Relaxed point defects in RuOsTe4 (P21/c)

Each is one defect in a periodic cell, named by the atoms that it adds and removes. Nearby atoms may have rearranged, and its site needn't be the most stable one. Unless it was free, the lattice is the bulk crystal's, which may come from another functional.

One Ru vacancy (Os8Ru7Te32, charge +2), loosely relaxed in r2SCAN+rVV10:
47
Lattice="6.4128 -6.418 6.4124 6.4128 6.418 6.4124 -6.4239 -6.418 6.4235" pbc="T T T"
Te 0.809 -0.867 2.435
Os 3.179 -0.009 3.193
Te 4.012 -2.391 4.015
Te 2.385 -5.592 5.6
Te 0.798 -2.392 5.614
Te 2.382 0.828 5.601
Os -3.23 -3.237 6.404
Os 3.198 -3.21 6.412
Ru -0.007 -0.006 6.415
Te -0.814 -4.038 7.242
Te 5.563 -4.005 7.219
Te 4.01 -0.812 7.212
Te 5.611 2.403 7.214
Te 3.983 -7.235 7.26
Te 0.795 -7.234 8.816
Te -4.032 -4.032 8.81
Te 2.387 -4.026 8.814
Te 0.809 -0.826 8.805
Te 7.228 -0.826 8.801
Te 2.397 2.391 8.81
Os 3.2 -6.417 9.623
Ru -0.003 -3.198 9.648
Ru 6.406 -3.225 9.594
Os 3.206 -0.004 9.619
Ru 6.412 3.205 9.618
Te 4.008 -8.813 10.432
Te -0.826 -5.596 10.442
Te 5.596 -5.597 10.439
Te 4.017 -2.395 10.428
Te 5.609 0.813 10.43
Te 0.791 -8.826 12.029
Te 2.394 -5.611 12.03
Te 0.841 -2.419 12.025
Te 7.216 -2.385 12.002
Te 2.421 0.809 11.983
Ru -0.01 -6.419 12.834
Os 3.207 -3.214 12.829
Os 9.633 -3.187 12.836
Ru 6.408 -0.003 12.829
Te 4.017 -7.253 13.645
Te 5.605 -4.036 13.627
Te 4.017 -0.832 13.646
Te 2.392 -4.031 15.227
Ru 6.404 -3.21 16.037
Os 3.223 -6.412 16.052
Te 5.594 -5.556 16.806
Te 4.011 -8.808 16.855

One Ru vacancy (Os8Ru7Te32, charge +4), loosely relaxed in r2SCAN+rVV10:
47
Lattice="6.4128 -6.418 6.4124 6.4128 6.418 6.4124 -6.4239 -6.418 6.4235" pbc="T T T"
Te 0.796 -0.899 2.444
Os 3.16 -0.016 3.181
Te 4 -2.388 4.01
Te 2.368 -5.585 5.59
Te 0.785 -2.385 5.62
Te 2.372 0.837 5.591
Os 3.18 -3.225 6.409
Ru -0.006 -0.004 6.415
Os 3.249 3.244 6.427
Te -0.819 -4.045 7.242
Te 5.496 -3.903 7.245
Te 4.005 -0.787 7.198
Te 5.609 2.398 7.24
Te 3.955 -7.215 7.294
Te 0.786 -7.225 8.821
Te -4.037 -4.038 8.804
Te 2.378 -4.029 8.821
Te 0.815 -0.814 8.81
Te 7.239 -0.827 8.799
Te 2.4 2.399 8.807
Ru -0.014 -9.619 9.618
Os 3.195 -6.42 9.631
Ru 6.404 -3.238 9.578
Os 3.208 -0.001 9.613
Ru 6.42 3.193 9.628
Ru -0.001 -3.187 9.667
Te 4.005 -8.82 10.433
Te -0.837 -5.598 10.445
Te 5.588 -5.61 10.433
Te 4.025 -2.393 10.419
Te 5.618 0.8 10.425
Te 0.792 -8.819 12.006
Te 2.4 -5.636 12.046
Te 0.908 -2.522 12.001
Te 7.22 -2.378 12.003
Te 2.446 0.791 11.951
Os 3.155 -9.667 12.81
Ru -0.01 -6.418 12.835
Os 3.227 -3.198 12.831
Ru 6.41 -0.002 12.829
Te 5.62 -4.04 13.624
Te 4.029 -7.263 13.653
Te 4.038 -0.838 13.653
Te 2.405 -4.034 15.23
Os 3.24 -6.406 16.061
Te 5.605 -5.525 16.799
Te 4.012 -8.806 16.854

One Ru vacancy (Os8Ru7Te32, charge -2), relaxed in r2SCAN+rVV10:
47
Lattice="6.4128 -6.418 6.4124 6.4128 6.418 6.4124 -6.4239 -6.418 6.4235" pbc="T T T"
Te 0.812 -0.869 2.373
Ru -0.004 -3.223 3.23
Os 3.205 -0.005 3.217
Te 2.415 -5.601 5.617
Te 0.8 -2.381 5.597
Te 2.394 0.823 5.598
Os -3.196 -3.218 6.422
Os 3.199 -3.188 6.416
Ru -0.004 -0.001 6.415
Te 5.568 -4.069 7.224
Te -0.809 -4.037 7.235
Te 4.02 -0.817 7.225
Te 5.623 2.404 7.209
Te 4.035 -7.255 7.269
Te 0.8 -7.242 8.812
Te -4.039 -4.044 8.804
Te 2.385 -4.031 8.804
Te 0.796 -0.807 8.835
Te 7.224 -0.831 8.805
Te 2.391 2.383 8.8
Te 8.802 2.378 8.802
Os 3.174 -6.421 9.629
Ru 0.003 -3.226 9.632
Ru 6.399 -3.196 9.612
Os 3.23 -0.002 9.614
Te -2.398 -8.801 10.442
Te 4.012 -8.808 10.441
Te -0.821 -5.591 10.436
Te 5.608 -5.616 10.408
Te 4.015 -2.394 10.439
Te 5.604 0.817 10.434
Te 0.781 -8.835 12.035
Te 2.383 -5.604 12.019
Te 0.832 -2.353 12.02
Te 7.214 -2.386 12.009
Te 2.37 0.832 11.974
Ru -0.01 -6.423 12.83
Os 3.201 -3.232 12.829
Os 9.603 -3.205 12.821
Ru 6.41 -0.002 12.829
Te 4.011 -7.245 13.643
Te 5.602 -4.041 13.645
Te 3.991 -0.821 13.626
Os 3.198 -6.419 16.025
Ru 6.407 -3.201 16.013
Te 4.017 -8.798 16.861
Te 5.591 -5.555 16.871

One Ru vacancy (Os8Ru7Te32, charge +3, atomic moments summing to 0.8 μB), loosely relaxed in r2SCAN+rVV10:
47
Lattice="6.4128 -6.418 6.4124 6.4128 6.418 6.4124 -6.4239 -6.418 6.4235" pbc="T T T"
Te 0.803 -0.884 2.443
Os 3.172 -0.013 3.187
Te 4.006 -2.39 4.013
Te 2.378 -5.585 5.594
Te 0.79 -2.389 5.619
Te 2.377 0.833 5.595
Os -3.247 -3.242 6.403
Os 3.188 -3.214 6.413
Ru -0.006 -0.004 6.415
Os 3.237 3.234 6.427
Te -0.818 -4.041 7.242
Te 5.528 -3.953 7.234
Te 4.008 -0.798 7.203
Te 5.614 2.401 7.227
Te 3.965 -7.225 7.277
Te 0.789 -7.23 8.818
Te -4.034 -4.035 8.809
Te 2.381 -4.028 8.82
Te 0.812 -0.82 8.807
Te 7.233 -0.827 8.799
Te 2.398 2.395 8.809
Os 3.197 -6.42 9.626
Ru 6.407 -3.231 9.589
Os 3.208 -0.004 9.614
Ru 6.415 3.199 9.623
Ru -0.003 -3.191 9.657
Te 4.005 -8.818 10.434
Te -0.832 -5.596 10.444
Te 5.59 -5.603 10.436
Te 4.022 -2.395 10.424
Te 10.436 -2.388 10.434
Te 5.614 0.807 10.427
Te 0.79 -8.824 12.016
Te 2.398 -5.623 12.037
Te 0.877 -2.468 12.011
Te 7.222 -2.38 12.003
Te 2.439 0.799 11.964
Ru -0.009 -6.42 12.833
Os 3.216 -3.208 12.832
Ru 6.41 -0.001 12.829
Te 4.024 -7.258 13.647
Te 5.614 -4.037 13.623
Te 4.028 -0.837 13.648
Te 2.398 -4.033 15.23
Ru 6.4 -3.205 16.032
Os 3.231 -6.411 16.055
Te 5.598 -5.54 16.8

One Ru vacancy (Os8Ru7Te32, charge +5, atomic moments summing to 0.8 μB), loosely relaxed in r2SCAN+rVV10:
47
Lattice="6.4128 -6.418 6.4124 6.4128 6.418 6.4124 -6.4239 -6.418 6.4235" pbc="T T T"
Te 0.823 -0.897 2.511
Os 3.159 -0.01 3.184
Te 4 -2.389 4.015
Te 4.022 4.02 4.025
Te 2.363 -5.587 5.594
Te 0.777 -2.386 5.623
Te 2.376 0.847 5.595
Os -3.253 -3.249 6.4
Os 3.178 -3.23 6.402
Ru -0.003 -0.001 6.416
Os 3.245 3.247 6.433
Te -0.816 -4.053 7.234
Te 4.002 -0.785 7.196
Te 5.604 2.391 7.228
Te 3.949 -7.21 7.292
Te 5.489 -3.873 7.267
Te 0.785 -7.225 8.814
Te -4.03 -4.024 8.808
Te 2.377 -4.033 8.82
Te 0.824 -0.826 8.8
Te 7.238 -0.818 8.798
Te 2.402 2.396 8.81
Ru -0.01 -9.62 9.632
Os 3.196 -6.419 9.632
Ru 6.407 -3.231 9.583
Os 3.208 -0.004 9.612
Ru 6.412 3.199 9.609
Ru -0.005 -3.192 9.655
Te 4.002 -8.819 10.434
Te -0.835 -5.605 10.443
Te 5.581 -5.596 10.443
Te 4.026 -2.391 10.423
Te 5.62 0.804 10.427
Te 0.799 -8.818 12.015
Te 2.402 -5.64 12.049
Te 0.912 -2.552 11.973
Te 7.221 -2.377 12.006
Te 2.458 0.791 11.952
Ru -0.011 -6.422 12.832
Os 3.223 -3.194 12.841
Ru 6.405 -0.007 12.826
Te 5.624 -4.036 13.62
Te 4.031 -7.269 13.65
Te 4.036 -0.837 13.652
Te 2.402 -4.035 15.229
Os 3.243 -6.413 16.062
Te 5.58 -5.524 16.729

One Ru vacancy (Os8Ru7Te32, charge -1, atomic moments summing to 0.9 μB), relaxed in r2SCAN+rVV10:
47
Lattice="6.4128 -6.418 6.4124 6.4128 6.418 6.4124 -6.4239 -6.418 6.4235" pbc="T T T"
Te 0.822 -0.874 2.387
Ru -0.003 -3.223 3.222
Os 3.198 -0.005 3.21
Te 2.402 -5.607 5.618
Te 0.803 -2.387 5.605
Te 2.388 0.819 5.598
Os -3.192 -3.214 6.416
Os 3.202 -3.203 6.415
Ru -0.008 -0.005 6.414
Te -0.807 -4.037 7.244
Te 5.572 -4.05 7.208
Te 4.018 -0.821 7.219
Te 5.61 2.403 7.22
Te 4.016 -7.254 7.263
Te 0.797 -7.234 8.809
Te -4.028 -4.04 8.799
Te 2.382 -4.028 8.81
Te 0.801 -0.806 8.829
Te 7.227 -0.833 8.804
Te 2.389 2.385 8.806
Os 3.174 -6.42 9.632
Ru -0.002 -3.206 9.646
Ru 6.406 -3.217 9.599
Os 3.228 -0.004 9.608
Te -2.404 -8.801 10.442
Te 4.013 -8.808 10.435
Te -0.824 -5.589 10.442
Te 5.6 -5.616 10.412
Te 4.02 -2.394 10.432
Te 10.433 -2.381 10.445
Te 5.604 0.813 10.432
Te 0.794 -8.826 12.024
Te 2.388 -5.603 12.021
Te 0.834 -2.374 12.036
Te 7.211 -2.387 12.002
Te 2.388 0.829 11.977
Ru -0.008 -6.42 12.834
Os 3.205 -3.222 12.827
Os 9.597 -3.212 12.825
Ru 6.405 -0.003 12.827
Te 4.011 -7.244 13.648
Te 5.601 -4.04 13.64
Te 3.998 -0.816 13.627
Te 2.384 -4.039 15.223
Os 3.205 -6.416 16.035
Ru 6.407 -3.199 16.021
Te 5.581 -5.547 16.857

One Os vacancy (Os7Ru8Te32, charge +4), loosely relaxed in r2SCAN+rVV10:
47
Lattice="6.4128 -6.418 6.4124 6.4128 6.418 6.4124 -6.4239 -6.418 6.4235" pbc="T T T"
Te 0.758 -0.799 2.32
Ru 0.033 -3.175 3.191
Te 4.018 4.017 4.035
Te 0.808 -2.382 5.597
Te 2.404 0.879 5.629
Ru -0.039 -6.432 6.434
Os 3.214 -3.18 6.371
Ru 0.031 0.007 6.396
Os -3.22 -3.24 6.462
Te 4.001 -7.225 7.221
Te -0.815 -4.041 7.234
Te 5.594 -4.032 7.212
Te 4.029 -0.805 7.235
Te 5.612 2.395 7.221
Te 0.828 -7.252 8.806
Te 2.39 -4.042 8.798
Te 8.694 -3.871 8.771
Te 0.825 -0.836 8.799
Te 7.213 -0.789 8.828
Te 2.411 2.385 8.819
Ru 0.021 -9.615 9.62
Os 3.203 -6.419 9.622
Ru -0.041 -3.241 9.638
Ru 6.385 -3.222 9.621
Os 3.203 0 9.625
Te 4.014 -8.796 10.446
Te 5.579 -5.586 10.438
Te 3.995 -2.388 10.423
Te 5.584 0.834 10.444
Te -2.288 -8.97 10.472
Te -0.765 -5.62 10.508
Te 0.812 -8.812 12.031
Te 2.402 -5.616 12.024
Te 0.795 -2.402 12.021
Te 7.203 -2.384 12.023
Te 2.375 0.804 12.016
Te 8.79 0.819 12.008
Ru 0.001 -6.421 12.835
Os 3.21 -3.219 12.826
Os 9.612 -3.205 12.828
Ru 12.814 -0.005 12.816
Te 5.617 -4.039 13.631
Te 4 -0.885 13.615
Te 4.027 -7.239 13.651
Te 2.386 -4.02 15.207
Os 3.197 -6.418 16.041
Te 5.608 -5.631 16.825

One Os vacancy (Os7Ru8Te32, charge -2), loosely relaxed in r2SCAN+rVV10:
47
Lattice="6.4128 -6.418 6.4124 6.4128 6.418 6.4124 -6.4239 -6.418 6.4235" pbc="T T T"
Te 0.825 -0.832 2.338
Ru -0.019 -3.195 3.204
Te -4.011 -5.613 5.625
Te 2.393 -5.596 5.595
Te 0.814 -2.373 5.594
Te 2.391 0.865 5.572
Os 3.207 -3.225 6.411
Ru 0.002 0.007 6.438
Te -0.82 -4.044 7.234
Te 5.598 -4.034 7.225
Te 4.006 -0.81 7.2
Te 5.605 2.385 7.23
Te 0.783 -7.237 8.833
Te 8.766 -4.059 8.796
Te 2.393 -4.035 8.804
Te 0.806 -0.832 8.818
Te 7.226 -0.824 8.814
Te 2.395 2.382 8.809
Os 3.204 -6.419 9.622
Ru 0.007 -3.224 9.627
Ru 6.401 -3.191 9.615
Os 3.207 -0.001 9.619
Te -2.364 -8.781 10.446
Te 4.008 -8.805 10.439
Te 5.624 -5.605 10.415
Te 4.008 -2.386 10.436
Te 10.408 -2.417 10.418
Te 5.606 0.827 10.429
Te -0.831 -5.588 10.493
Te 0.805 -8.809 12.019
Te 2.388 -5.602 12.019
Te 0.799 -2.39 12.013
Te 7.222 -2.38 12.014
Os 3.196 -9.615 12.833
Ru 0.022 -6.418 12.848
Os 3.194 -3.222 12.81
Os 9.621 -3.197 12.849
Ru 6.41 -0.006 12.811
Ru 12.8 -0.003 12.807
Te 4.017 -7.244 13.644
Te 5.594 -4.039 13.641
Te 10.433 -0.818 13.637
Te 4.019 -0.867 13.669
Te 2.405 -4.006 15.239
Os 3.198 -6.42 16.037
Ru 6.414 -3.232 16.041
Te 5.593 -5.599 16.84

One Os vacancy (Os7Ru8Te32, charge +5, atomic moments summing to 0.8 μB), loosely relaxed in r2SCAN+rVV10:
47
Lattice="6.4128 -6.418 6.4124 6.4128 6.418 6.4124 -6.4239 -6.418 6.4235" pbc="T T T"
Te 0.747 -0.8 2.323
Ru 0.028 -3.178 3.192
Te 0.808 -2.397 5.595
Te 2.376 0.888 5.701
Ru -0.041 -6.423 6.436
Os 3.214 -3.19 6.374
Ru 0.037 0.002 6.395
Os 3.205 3.211 6.397
Os -3.221 -3.233 6.456
Te 3.999 -7.223 7.228
Te -0.815 -4.025 7.235
Te 5.595 -4.035 7.217
Te 4.036 -0.817 7.241
Te 5.612 2.393 7.22
Te 0.829 -7.25 8.81
Te 2.391 -4.047 8.799
Te 8.689 -3.854 8.754
Te 0.822 -0.845 8.801
Te 7.21 -0.79 8.835
Te 2.418 2.389 8.825
Ru 0.02 -9.612 9.614
Os 3.201 -6.42 9.623
Ru -0.037 -3.244 9.639
Ru 6.386 -3.228 9.629
Os 3.203 -0.001 9.622
Te 4.014 -8.792 10.444
Te 5.576 -5.59 10.434
Te -2.396 -2.396 10.444
Te 3.988 -2.392 10.418
Te 5.585 0.84 10.443
Te -2.284 -8.986 10.489
Te -0.755 -5.622 10.509
Te 0.811 -8.806 12.026
Te 2.405 -5.613 12.017
Te 0.793 -2.399 12.024
Te 7.202 -2.381 12.021
Te 2.369 0.813 12.004
Te 8.792 0.81 12.004
Ru 0.001 -6.421 12.841
Os 3.202 -3.21 12.847
Ru 12.817 -0.002 12.815
Te 4.032 -0.888 13.545
Te 4.027 -7.231 13.649
Te 5.617 -4.04 13.634
Te 2.377 -4.024 15.222
Os 3.198 -6.419 16.038
Te 5.608 -5.632 16.821

One Te vacancy (Os8Ru8Te31, charge +2), loosely relaxed in r2SCAN+rVV10:
47
Lattice="6.4128 -6.418 6.4124 6.4128 6.418 6.4124 -6.4239 -6.418 6.4235" pbc="T T T"
Te 0.808 -0.829 2.392
Os 3.201 -0.004 3.203
Te 0.818 -2.374 5.591
Te 2.409 0.857 5.588
Ru -0.07 -6.319 6.435
Os -3.205 -3.205 6.414
Os 3.216 -3.212 6.422
Ru 6.403 0.014 6.416
Os 3.313 3.182 6.47
Te -2.408 -7.196 7.248
Te -0.828 -4.012 7.224
Te 5.596 -4.046 7.204
Te 4.012 -0.827 7.224
Te 5.615 2.383 7.235
Te 0.813 -7.217 8.777
Te -4.035 -4.054 8.786
Te 2.39 -4.032 8.818
Te 0.8 -0.822 8.805
Te 2.425 2.375 8.809
Te 8.807 2.386 8.813
Te 7.214 -0.839 8.861
Ru 6.389 -3.277 9.52
Os 3.199 -6.421 9.623
Ru -0.013 -3.223 9.605
Os 3.195 0.001 9.621
Os 9.613 -0.001 9.619
Ru 6.411 3.214 9.596
Te -2.407 -8.808 10.434
Te 4.01 -8.803 10.441
Te -0.823 -5.606 10.432
Te 5.582 -5.605 10.39
Te 4.041 -2.377 10.418
Te 10.38 -2.39 10.443
Te 5.58 0.851 10.434
Te 0.809 -8.8 12.005
Te 2.389 -5.593 12.014
Te 0.816 -2.38 12.005
Te 2.381 0.82 12.008
Te 8.781 0.783 12.012
Ru -0.004 -12.817 12.826
Ru 6.417 -6.331 12.808
Os 3.289 -3.208 12.832
Te 4.001 -7.23 13.643
Te 5.577 -4.05 13.653
Te 10.452 -0.828 13.652
Ru 6.409 -3.208 15.942
Te 5.59 -5.603 16.838

One Te vacancy (Os8Ru8Te31, charge +1, atomic moments summing to 0.8 μB), loosely relaxed in r2SCAN+rVV10:
47
Lattice="6.4128 -6.418 6.4124 6.4128 6.418 6.4124 -6.4239 -6.418 6.4235" pbc="T T T"
Te 0.807 -0.83 2.39
Te 0.821 -2.382 5.588
Te 2.397 0.852 5.59
Ru -0.074 -6.335 6.432
Os -3.204 -3.205 6.414
Os 3.216 -3.221 6.416
Ru 6.398 0.008 6.422
Os 3.292 3.183 6.477
Te -2.416 -7.209 7.243
Te 4.034 -7.248 7.243
Te -0.827 -4.019 7.222
Te 5.6 -4.045 7.214
Te 4.006 -0.831 7.226
Te 5.607 2.386 7.233
Te 0.808 -7.228 8.779
Te -4.034 -4.051 8.787
Te 2.387 -4.028 8.819
Te 0.796 -0.822 8.802
Te 2.418 2.374 8.82
Te 7.217 -0.844 8.859
Ru 6.39 -3.282 9.539
Os -3.221 -6.419 9.624
Os 3.196 -6.416 9.624
Ru -0.021 -3.22 9.608
Os 3.195 -0.005 9.624
Ru 6.413 3.211 9.6
Te -2.401 -8.808 10.431
Te 4.013 -8.8 10.441
Te -0.821 -5.606 10.433
Te 5.584 -5.613 10.404
Te 4.038 -2.383 10.43
Te 10.374 -2.387 10.45
Te 5.58 0.846 10.433
Te 0.81 -8.799 12.015
Te 2.386 -5.589 12.021
Te 0.807 -2.382 12.008
Te 2.377 0.822 12.011
Te 8.779 0.776 12.008
Ru -0.011 -12.822 12.825
Ru 6.428 -6.383 12.806
Os 3.243 -3.195 12.817
Te 4.019 -7.219 13.642
Te 5.67 -3.963 13.562
Te 2.395 -4.033 15.222
Os 3.193 -6.418 16.038
Ru 6.419 -3.191 15.993
Te 5.592 -5.583 16.827

One interstitial Ru atom (Os8Ru9Te32, charge +2), relaxed in r2SCAN+rVV10:
49
Lattice="6.4128 -6.418 6.4124 6.4128 6.418 6.4124 -6.4239 -6.418 6.4235" pbc="T T T"
Te 0.782 -0.829 2.361
Te 4.041 -2.435 4.045
Te 0.893 -2.299 5.492
Te 2.37 -5.586 5.593
Te 2.403 0.832 5.626
Os 3.216 -3.201 6.406
Ru 0.022 0.001 6.393
Ru 6.398 0.002 6.416
Ru -0.081 -6.373 6.476
Te 5.592 -4.036 7.23
Te -0.626 -3.843 7.229
Te 4.035 -0.828 7.241
Te 5.589 2.392 7.221
Ru -2.599 -5.317 7.367
Te 0.826 -7.221 8.843
Te 2.407 -4.016 8.811
Te 0.807 -0.811 8.804
Te 7.195 -0.811 8.815
Te 8.778 2.351 8.794
Te 8.719 -3.993 8.983
Ru -0.008 -9.626 9.629
Os -3.204 -6.443 9.618
Os 3.197 -6.405 9.607
Ru 0.011 -3.178 9.644
Ru 6.367 -3.185 9.647
Os 3.187 0.004 9.611
Os 9.595 -0.005 9.609
Ru 6.405 3.217 9.603
Te 4.012 -8.76 10.395
Te 5.593 -5.588 10.429
Te 3.982 -2.376 10.45
Te 5.573 0.84 10.442
Te -0.794 -5.577 10.468
Te 2.226 0.926 11.857
Te 0.777 -8.768 12.007
Te 2.364 -5.628 11.995
Te 0.802 -2.388 12.035
Te 7.2 -2.377 12.036
Os 3.201 -9.507 12.732
Os 3.165 -3.293 12.808
Os 9.613 -3.187 12.819
Ru 12.794 0.003 12.809
Te 4.03 -7.22 13.637
Te 5.618 -4.119 13.639
Te 10.412 -0.813 13.634
Te 4.203 -1.269 13.834
Te 8.797 -4.013 15.194
Te 5.561 -5.593 16.834
Te 4.041 -8.774 16.877

One interstitial Ru atom (Os8Ru9Te32, charge +4), loosely relaxed in r2SCAN+rVV10:
49
Lattice="6.4128 -6.418 6.4124 6.4128 6.418 6.4124 -6.4239 -6.418 6.4235" pbc="T T T"
Te 0.8 -0.831 2.378
Te 2.37 2.355 2.419
Te 4.006 3.992 4.033
Te -4.038 -5.616 5.631
Te 0.846 -2.39 5.569
Te 2.414 0.842 5.571
Ru -0.028 -6.413 6.414
Os 3.218 -3.217 6.387
Ru 0.093 0.009 6.396
Ru 6.336 0.058 6.359
Te -2.407 -7.236 7.237
Te -0.779 -4.051 7.227
Te 4 -0.827 7.244
Te 5.57 2.424 7.205
Te 5.568 -4.068 7.265
Te 0.795 -7.25 8.795
Te 2.392 -4.009 8.769
Te 0.888 -0.818 8.841
Te 7.06 -0.856 9.128
Os -3.221 -6.43 9.614
Os 3.182 -6.403 9.603
Ru -0.015 -3.197 9.602
Os 3.203 0.022 9.648
Ru 6.403 3.202 9.605
Ru 6.376 -3.249 9.661
Te -2.423 -8.83 10.414
Te 4.003 -8.778 10.416
Te -0.851 -5.585 10.378
Te 5.6 -5.623 10.42
Te 3.996 -2.388 10.445
Te 5.499 0.936 10.511
Te 0.715 -8.947 11.948
Te 2.309 -5.443 11.857
Te 0.785 -2.363 12.011
Te 8.797 0.824 11.993
Te 7.209 -2.406 12.056
Os 3.191 -3.202 12.818
Os 9.611 -3.211 12.825
Ru 12.803 0.006 12.814
Os 3.197 -9.567 12.862
Ru 2.051 -7.318 13.528
Te 5.583 -4.031 13.623
Te 10.417 -0.823 13.626
Te 4.454 -7.363 13.788
Te 2.37 -4.038 15.202
Te 8.797 -4.023 15.215
Os 3.158 -6.494 15.961
Ru 6.382 -3.234 16.004
Te 5.591 -5.615 16.833

One interstitial Ru atom (Os8Ru9Te32, charge +3, atomic moments summing to 0.9 μB), loosely relaxed in r2SCAN+rVV10:
49
Lattice="6.4128 -6.418 6.4124 6.4128 6.418 6.4124 -6.4239 -6.418 6.4235" pbc="T T T"
Te 0.798 -0.83 2.385
Te 2.381 2.356 2.416
Te 4.007 3.991 4.035
Te -4.037 -5.623 5.63
Te 0.846 -2.384 5.576
Te 2.418 0.839 5.578
Ru -0.023 -6.411 6.421
Ru 6.393 -6.411 6.406
Os 3.217 -3.214 6.391
Ru 0.086 0.009 6.397
Ru 6.3 0.096 6.356
Te -2.403 -7.237 7.241
Te -0.773 -4.05 7.235
Te 3.997 -0.822 7.245
Te 5.564 2.433 7.213
Te 5.571 -4.062 7.261
Te 0.796 -7.248 8.802
Te 2.39 -4.012 8.772
Te 0.885 -0.823 8.839
Te 7.061 -0.84 9.082
Os -3.224 -6.434 9.615
Os 3.186 -6.405 9.593
Ru -0.006 -3.204 9.609
Ru 6.399 3.205 9.613
Ru 6.382 -3.243 9.658
Os 3.198 0.018 9.65
Te -2.421 -8.831 10.415
Te 4.006 -8.774 10.421
Te -0.857 -5.576 10.382
Te 5.594 -5.619 10.426
Te 4 -2.389 10.443
Te 5.501 0.928 10.515
Te 0.744 -8.96 11.942
Te 2.285 -5.44 11.856
Te 0.787 -2.363 12.012
Te 8.799 0.826 11.989
Te 7.207 -2.401 12.051
Os 3.193 -3.195 12.821
Os 9.607 -3.204 12.828
Os 3.213 -9.595 12.859
Ru 2.056 -7.324 13.495
Te 5.579 -4.036 13.621
Te 10.417 -0.82 13.625
Te 4.445 -7.389 13.796
Te 2.366 -4.047 15.199
Te 8.796 -4.023 15.221
Os 3.163 -6.492 15.969
Ru 6.382 -3.238 16.002
Te 5.592 -5.619 16.831

One interstitial Ru atom (Os8Ru9Te32, charge +1, atomic moments summing to 0.9 μB), relaxed in r2SCAN+rVV10:
49
Lattice="6.4128 -6.418 6.4124 6.4128 6.418 6.4124 -6.4239 -6.418 6.4235" pbc="T T T"
Te 0.801 -0.83 2.362
Os 3.223 -0.026 3.233
Te 4.034 -2.43 4.047
Te 0.89 -2.307 5.504
Te 2.376 -5.587 5.594
Te 2.4 0.834 5.628
Os 3.221 -3.206 6.411
Ru 0.021 -0.002 6.391
Ru 6.397 -0.001 6.411
Ru -0.052 -6.376 6.468
Te 4.006 -7.233 7.229
Te 5.598 -4.036 7.233
Te 4.039 -0.833 7.238
Te 5.587 2.385 7.231
Ru -2.621 -5.287 7.326
Te -0.61 -3.88 7.26
Te 0.823 -7.221 8.837
Te 2.408 -4.013 8.816
Te 0.811 -0.805 8.797
Te 7.196 -0.816 8.81
Te 8.777 2.351 8.796
Te 8.732 -4.02 8.985
Os 3.195 -6.403 9.609
Ru 6.377 -3.191 9.646
Os 3.191 0.004 9.592
Os 9.593 -0.006 9.61
Ru 6.404 3.217 9.609
Ru 0.024 -3.163 9.652
Te 4.012 -8.757 10.391
Te 5.592 -5.59 10.429
Te -0.8 -5.566 10.47
Te 3.99 -2.368 10.455
Te 5.572 0.84 10.452
Te 2.204 0.913 11.828
Te 0.778 -8.764 11.993
Te 2.362 -5.622 11.996
Te 0.801 -2.385 12.042
Te 7.205 -2.378 12.037
Os 3.19 -9.506 12.712
Os 3.164 -3.29 12.812
Os 9.615 -3.188 12.826
Ru 12.784 0.001 12.807
Te 4.032 -7.231 13.641
Te 5.607 -4.122 13.638
Te 4.186 -1.239 13.831
Te 8.786 -4.013 15.188
Ru 6.393 -3.203 16.032
Te 5.552 -5.588 16.835
Te 4.046 -8.77 16.883

One interstitial Ru atom (Os8Ru9Te32, charge +5, atomic moments summing to 0.9 μB), relaxed in r2SCAN+rVV10:
49
Lattice="6.4128 -6.418 6.4124 6.4128 6.418 6.4124 -6.4239 -6.418 6.4235" pbc="T T T"
Te 0.797 -0.827 2.381
Te 2.363 2.349 2.44
Te 3.993 3.989 4.053
Te -4.047 -5.609 5.639
Te 0.851 -2.391 5.558
Te 2.431 0.843 5.568
Os 3.211 -3.211 6.38
Ru 0.116 0.01 6.402
Ru 6.371 0.031 6.38
Te -0.782 -4.063 7.209
Te 4.003 -0.827 7.247
Te 5.566 2.414 7.204
Te 5.556 -4.072 7.267
Te 0.792 -7.251 8.793
Te 2.38 -4.001 8.76
Te 2.388 2.397 8.807
Te 0.913 -0.796 8.865
Te 7.001 -0.867 9.05
Os -3.216 -6.432 9.611
Os 3.176 -6.4 9.592
Ru -0.051 -3.161 9.578
Ru 6.393 3.201 9.604
Ru 6.362 -3.257 9.656
Os 3.22 0.028 9.658
Te -2.423 -8.832 10.406
Te 3.996 -8.767 10.417
Te -0.844 -5.584 10.382
Te 5.596 -5.629 10.43
Te 3.99 -2.391 10.444
Te 5.51 0.938 10.513
Te 0.676 -8.918 11.949
Te 2.308 -5.456 11.856
Te 0.777 -2.368 12.01
Te 7.205 -2.404 12.045
Te 8.794 0.824 11.98
Os 3.187 -3.206 12.81
Os 9.609 -3.211 12.83
Ru 6.384 0.002 12.816
Ru 12.797 0.007 12.815
Os 3.173 -9.538 12.891
Ru 2.15 -7.34 13.552
Te 5.585 -4.027 13.621
Te 4.005 -0.822 13.642
Te 10.413 -0.822 13.622
Te 4.545 -7.384 13.849
Te 2.357 -4.033 15.196
Os 3.145 -6.504 15.935
Ru 6.384 -3.236 16.006
Te 5.583 -5.612 16.845
